Relaxed structures from a DFT study of AlF3 adsorbed on bare Cu(111)

They can include metastable forms and reference structures, such as a clean host or a free molecule. Learned potentials proposed many of the starting structures, and made any amorphous part.

A slab (AlCu64F3), relaxed in r2SCAN+rVV10 with the first 32 atoms held:
68
Lattice="10.07 0 0 -5.035 8.7209 0 0 0 23" pbc="T T F"
Cu 0 1.454 5
Cu 2.518 1.454 5
Cu 5.035 1.454 5
Cu 7.553 1.454 5
Cu -1.259 3.634 5
Cu 1.259 3.634 5
Cu 3.776 3.634 5
Cu 6.294 3.634 5
Cu -2.518 5.814 5
Cu 0 5.814 5
Cu 2.518 5.814 5
Cu 5.035 5.814 5
Cu -3.776 7.994 5
Cu -1.259 7.994 5
Cu 1.259 7.994 5
Cu 3.776 7.994 5
Cu 1.259 0.727 7.056
Cu 3.776 0.727 7.056
Cu 6.294 0.727 7.056
Cu 8.811 0.727 7.056
Cu 0 2.907 7.056
Cu 2.518 2.907 7.056
Cu 5.035 2.907 7.056
Cu 7.553 2.907 7.056
Cu -1.259 5.087 7.056
Cu 1.259 5.087 7.056
Cu 3.776 5.087 7.056
Cu 6.294 5.087 7.056
Cu -2.518 7.267 7.056
Cu 0 7.267 7.056
Cu 2.518 7.267 7.056
Cu 5.035 7.267 7.056
Cu 2.483 0.021 9.099
Cu 5.001 0.025 9.108
Cu 7.517 0.015 9.078
Cu 10.031 0.022 9.101
Cu 1.221 2.203 9.097
Cu 3.748 2.195 9.116
Cu 6.244 2.209 9.107
Cu 8.78 2.203 9.078
Cu -0.038 4.38 9.095
Cu 2.481 4.381 9.093
Cu 5.008 4.377 9.116
Cu 7.513 4.377 9.108
Cu -1.292 6.56 9.089
Cu 1.223 6.565 9.095
Cu 3.738 6.562 9.097
Cu 6.259 6.56 9.099
Cu -0.05 1.481 11.132
Cu 2.457 1.478 11.117
Cu 7.518 1.473 11.077
Cu -1.289 3.652 11.127
Cu 1.211 3.662 11.126
Cu 3.713 3.67 11.117
Cu -0.045 5.84 11.12
Cu 2.469 5.841 11.126
Cu -2.555 5.853 11.116
Cu 4.984 5.854 11.117
Cu -3.826 8.023 11.13
Cu -1.311 8.007 11.116
Cu 1.228 8.011 11.127
Cu 3.727 8.024 11.132
Cu 4.983 1.465 11.18
Cu 6.258 3.673 11.18
Al 6.6 2.004 13.361
F 6.432 3.688 13.449
F 5.057 1.311 13.452
F 7.748 1.342 14.338

A slab (AlCu64F3), relaxed in r2SCAN+rVV10 with the first 32 atoms held:
68
Lattice="10.07 0 0 -5.035 8.7209 0 0 0 23" pbc="T T F"
Cu 0 1.454 5
Cu 2.518 1.454 5
Cu 5.035 1.454 5
Cu 7.553 1.454 5
Cu -1.259 3.634 5
Cu 1.259 3.634 5
Cu 3.776 3.634 5
Cu 6.294 3.634 5
Cu -2.518 5.814 5
Cu 0 5.814 5
Cu 2.518 5.814 5
Cu 5.035 5.814 5
Cu -3.776 7.994 5
Cu -1.259 7.994 5
Cu 1.259 7.994 5
Cu 3.776 7.994 5
Cu 1.259 0.727 7.056
Cu 3.776 0.727 7.056
Cu 6.294 0.727 7.056
Cu 8.811 0.727 7.056
Cu 0 2.907 7.056
Cu 2.518 2.907 7.056
Cu 5.035 2.907 7.056
Cu 7.553 2.907 7.056
Cu -1.259 5.087 7.056
Cu 1.259 5.087 7.056
Cu 3.776 5.087 7.056
Cu 6.294 5.087 7.056
Cu -2.518 7.267 7.056
Cu 0 7.267 7.056
Cu 2.518 7.267 7.056
Cu 5.035 7.267 7.056
Cu 2.481 0.025 9.097
Cu 5 0.022 9.094
Cu 7.524 0.026 9.126
Cu 10.031 0.011 9.087
Cu 1.227 2.207 9.082
Cu 3.738 2.203 9.095
Cu 6.266 2.197 9.112
Cu 8.764 2.203 9.089
Cu -0.034 4.379 9.098
Cu 2.481 4.38 9.092
Cu 4.997 4.381 9.09
Cu 7.518 4.381 9.102
Cu -1.293 6.562 9.098
Cu 1.224 6.562 9.093
Cu 3.739 6.572 9.111
Cu 6.257 6.564 9.101
Cu -0.035 1.486 11.074
Cu 2.468 1.484 11.131
Cu 4.975 1.479 11.114
Cu -1.293 3.666 11.124
Cu 1.215 3.66 11.134
Cu 3.726 3.661 11.123
Cu 6.241 3.676 11.119
Cu -2.559 5.843 11.126
Cu -0.046 5.839 11.131
Cu 2.463 5.831 11.114
Cu 4.997 5.828 11.118
Cu -3.811 8.029 11.124
Cu -1.306 8.021 11.128
Cu 1.197 8.011 11.111
Cu 7.5 1.499 11.183
Cu 3.746 8.007 11.18
Al 9.114 0.956 13.356
F 3.912 7.993 13.446
F 7.567 1.639 13.457
F 0.196 1.623 14.325

A slab (AlCu64F3), relaxed in r2SCAN+rVV10 with the first 32 atoms held:
68
Lattice="10.07 0 0 -5.035 8.7209 0 0 0 23" pbc="T T F"
Cu 0 1.454 5
Cu 2.518 1.454 5
Cu 5.035 1.454 5
Cu 7.553 1.454 5
Cu -1.259 3.634 5
Cu 1.259 3.634 5
Cu 3.776 3.634 5
Cu 6.294 3.634 5
Cu -2.518 5.814 5
Cu 0 5.814 5
Cu 2.518 5.814 5
Cu 5.035 5.814 5
Cu -3.776 7.994 5
Cu -1.259 7.994 5
Cu 1.259 7.994 5
Cu 3.776 7.994 5
Cu 1.259 0.727 7.056
Cu 3.776 0.727 7.056
Cu 6.294 0.727 7.056
Cu 8.811 0.727 7.056
Cu 0 2.907 7.056
Cu 2.518 2.907 7.056
Cu 5.035 2.907 7.056
Cu 7.553 2.907 7.056
Cu -1.259 5.087 7.056
Cu 1.259 5.087 7.056
Cu 3.776 5.087 7.056
Cu 6.294 5.087 7.056
Cu -2.518 7.267 7.056
Cu 0 7.267 7.056
Cu 2.518 7.267 7.056
Cu 5.035 7.267 7.056
Cu 2.479 0.021 9.097
Cu 5 0.019 9.099
Cu 7.519 0.019 9.089
Cu 10.034 0.024 9.095
Cu 1.224 2.196 9.078
Cu 3.737 2.203 9.102
Cu 6.259 2.201 9.099
Cu 8.777 2.206 9.108
Cu -0.05 4.389 9.106
Cu 2.486 4.383 9.078
Cu 4.997 4.383 9.097
Cu 7.524 4.375 9.116
Cu -1.286 6.557 9.116
Cu 1.22 6.558 9.107
Cu 3.738 6.56 9.095
Cu 6.257 6.562 9.093
Cu -0.031 1.47 11.127
Cu 2.469 1.483 11.132
Cu 4.985 1.482 11.129
Cu 7.5 1.467 11.117
Cu 1.224 3.654 11.077
Cu 3.726 3.661 11.132
Cu 6.233 3.658 11.117
Cu -2.58 5.85 11.117
Cu 2.487 5.832 11.127
Cu 4.987 5.842 11.126
Cu -3.825 8.021 11.126
Cu -1.31 8.034 11.117
Cu 1.221 8.033 11.116
Cu 3.731 8.02 11.12
Cu -1.311 3.645 11.18
Cu -0.036 5.853 11.18
Al 0.306 4.185 13.36
F -1.236 3.489 13.452
F 0.135 5.868 13.453
F 1.455 3.522 14.336

A slab (AlCu64F3), relaxed in r2SCAN+rVV10 with the first 32 atoms held:
68
Lattice="10.07 0 0 -5.035 8.7209 0 0 0 23" pbc="T T F"
Cu 0 1.454 5
Cu 2.518 1.454 5
Cu 5.035 1.454 5
Cu 7.553 1.454 5
Cu -1.259 3.634 5
Cu 1.259 3.634 5
Cu 3.776 3.634 5
Cu 6.294 3.634 5
Cu -2.518 5.814 5
Cu 0 5.814 5
Cu 2.518 5.814 5
Cu 5.035 5.814 5
Cu -3.776 7.994 5
Cu -1.259 7.994 5
Cu 1.259 7.994 5
Cu 3.776 7.994 5
Cu 1.259 0.727 7.056
Cu 3.776 0.727 7.056
Cu 6.294 0.727 7.056
Cu 8.811 0.727 7.056
Cu 0 2.907 7.056
Cu 2.518 2.907 7.056
Cu 5.035 2.907 7.056
Cu 7.553 2.907 7.056
Cu -1.259 5.087 7.056
Cu 1.259 5.087 7.056
Cu 3.776 5.087 7.056
Cu 6.294 5.087 7.056
Cu -2.518 7.267 7.056
Cu 0 7.267 7.056
Cu 2.518 7.267 7.056
Cu 5.035 7.267 7.056
Cu 2.483 0.02 9.097
Cu 4.996 0.023 9.076
Cu 7.521 0.028 9.079
Cu 10.031 0.021 9.098
Cu 1.222 2.201 9.093
Cu 3.739 2.2 9.097
Cu 6.258 2.196 9.102
Cu 8.775 2.2 9.095
Cu -0.038 4.391 9.113
Cu 2.482 4.391 9.114
Cu 5 4.381 9.097
Cu 7.517 4.381 9.095
Cu 1.222 6.547 9.105
Cu -1.288 6.56 9.106
Cu 3.733 6.561 9.108
Cu 6.257 6.565 9.09
Cu -0.048 1.481 11.129
Cu 2.471 1.48 11.128
Cu 4.991 1.476 11.13
Cu 7.506 1.48 11.137
Cu -1.314 3.649 11.117
Cu 1.212 3.642 11.115
Cu 3.74 3.648 11.117
Cu 6.25 3.655 11.129
Cu -2.578 5.838 11.113
Cu 5.004 5.84 11.116
Cu -3.823 8.023 11.12
Cu -1.303 8.038 11.124
Cu 1.214 8.034 11.076
Cu 3.729 8.037 11.125
Cu -0.063 5.843 11.18
Cu 2.487 5.842 11.178
F -0.16 5.991 13.442
Al 1.217 6.977 13.358
F 2.582 5.978 13.455
F 1.219 8.301 14.337

A slab (AlCu64F3), relaxed in rev-vdW-DF2 with the first 32 atoms held:
68
Lattice="10.204 0 0 -5.102 8.8369 0 0 0 23.3059" pbc="T T F"
Cu 0 1.473 5.066
Cu 2.551 1.473 5.066
Cu 5.102 1.473 5.066
Cu 7.653 1.473 5.066
Cu -1.276 3.682 5.066
Cu 1.276 3.682 5.066
Cu 3.826 3.682 5.066
Cu 6.378 3.682 5.066
Cu -2.551 5.891 5.066
Cu 0 5.891 5.066
Cu 2.551 5.891 5.066
Cu 5.102 5.891 5.066
Cu -3.826 8.1 5.066
Cu -1.276 8.1 5.066
Cu 1.276 8.1 5.066
Cu 3.826 8.1 5.066
Cu 1.276 0.737 7.15
Cu 3.826 0.737 7.15
Cu 6.378 0.737 7.15
Cu 8.928 0.737 7.15
Cu 0 2.946 7.15
Cu 2.551 2.946 7.15
Cu 5.102 2.946 7.15
Cu 7.653 2.946 7.15
Cu -1.276 5.155 7.15
Cu 1.276 5.155 7.15
Cu 3.826 5.155 7.15
Cu 6.378 5.155 7.15
Cu -2.551 7.364 7.15
Cu 0 7.364 7.15
Cu 2.552 7.364 7.15
Cu 5.102 7.364 7.15
Cu 2.517 0.022 9.216
Cu 5.069 0.02 9.214
Cu 7.623 0.021 9.232
Cu 10.169 0.011 9.206
Cu 1.242 2.231 9.21
Cu 3.791 2.229 9.214
Cu 6.351 2.224 9.226
Cu 8.888 2.231 9.207
Cu -0.032 4.436 9.216
Cu 2.517 4.436 9.211
Cu 5.066 4.437 9.21
Cu 7.62 4.437 9.219
Cu -1.307 6.647 9.216
Cu 1.243 6.646 9.213
Cu 6.343 6.647 9.218
Cu 3.792 6.655 9.228
Cu -0.046 1.494 11.246
Cu 2.507 1.498 11.275
Cu 5.051 1.495 11.264
Cu 7.612 1.508 11.311
Cu -1.31 3.71 11.27
Cu 1.234 3.706 11.278
Cu 3.781 3.705 11.272
Cu 6.331 3.716 11.268
Cu -2.589 5.916 11.275
Cu -0.041 5.913 11.279
Cu 2.503 5.907 11.265
Cu 5.065 5.905 11.267
Cu -3.86 8.128 11.269
Cu -1.318 8.123 11.276
Cu 1.222 8.117 11.26
Cu 3.796 8.119 11.312
Al 9.141 0.92 13.571
F 3.934 8.073 13.739
F 7.629 1.659 13.762
F 0.223 1.658 14.33

A slab (AlCu64F3), relaxed in vdW-DF2 with the first 32 atoms held:
68
Lattice="10.6168 0 0 -5.3084 9.1944 0 0 0 24.2489" pbc="T T F"
Cu 0 1.533 5.271
Cu 2.655 1.533 5.271
Cu 5.308 1.533 5.271
Cu 7.963 1.533 5.271
Cu -1.327 3.831 5.271
Cu 1.327 3.831 5.271
Cu 3.981 3.831 5.271
Cu 6.636 3.831 5.271
Cu -2.655 6.13 5.271
Cu 0 6.13 5.271
Cu 2.655 6.13 5.271
Cu 5.308 6.13 5.271
Cu -3.981 8.428 5.271
Cu -1.327 8.428 5.271
Cu 1.327 8.428 5.271
Cu 3.981 8.428 5.271
Cu 1.327 0.766 7.439
Cu 3.981 0.766 7.439
Cu 6.636 0.766 7.439
Cu 9.289 0.766 7.439
Cu 0 3.065 7.439
Cu 2.655 3.065 7.439
Cu 5.308 3.065 7.439
Cu 7.963 3.065 7.439
Cu -1.327 5.363 7.439
Cu 1.327 5.363 7.439
Cu 3.981 5.363 7.439
Cu 6.636 5.363 7.439
Cu -2.655 7.662 7.439
Cu 0 7.662 7.439
Cu 2.655 7.662 7.439
Cu 5.308 7.662 7.439
Cu 2.631 0.016 9.586
Cu 5.284 0.015 9.585
Cu 7.938 0.011 9.591
Cu 10.592 0.01 9.583
Cu 1.296 2.31 9.596
Cu 3.955 2.314 9.585
Cu 6.618 2.307 9.596
Cu 9.264 2.317 9.576
Cu -0.022 4.61 9.587
Cu 2.63 4.609 9.582
Cu 5.281 4.609 9.583
Cu 7.937 4.611 9.588
Cu -1.35 6.909 9.587
Cu 1.304 6.907 9.585
Cu 3.955 6.918 9.602
Cu 6.61 6.907 9.586
Cu -0.049 1.54 11.747
Cu 2.626 1.547 11.733
Cu 5.28 1.545 11.73
Cu 1.302 3.847 11.738
Cu 3.953 3.843 11.739
Cu -1.353 3.857 11.726
Cu 6.605 3.85 11.732
Cu -2.677 6.144 11.739
Cu -0.025 6.143 11.744
Cu 2.622 6.137 11.733
Cu 5.285 6.136 11.73
Cu -3.994 8.438 11.722
Cu -1.353 8.441 11.741
Cu 1.288 8.437 11.724
Cu 7.95 1.548 11.757
Cu 3.959 8.443 11.768
Al 9.355 0.945 14.208
F 4.017 8.463 14.425
F 7.905 1.737 14.54
F 0.15 1.726 14.677

The free adsorbate (AlF3), relaxed in rev-vdW-DF2:
4
AlF3
Al 0 -0.001 0
F 0.769 1.005 1.045
F -0.105 -1.605 0.329
F -0.664 0.601 -1.375

The free adsorbate (AlF3), relaxed in vdW-DF2:
4
AlF3
Al 0.001 0.001 0.001
F 0.775 1.012 1.053
F -0.107 -1.614 0.329
F -0.669 0.602 -1.383
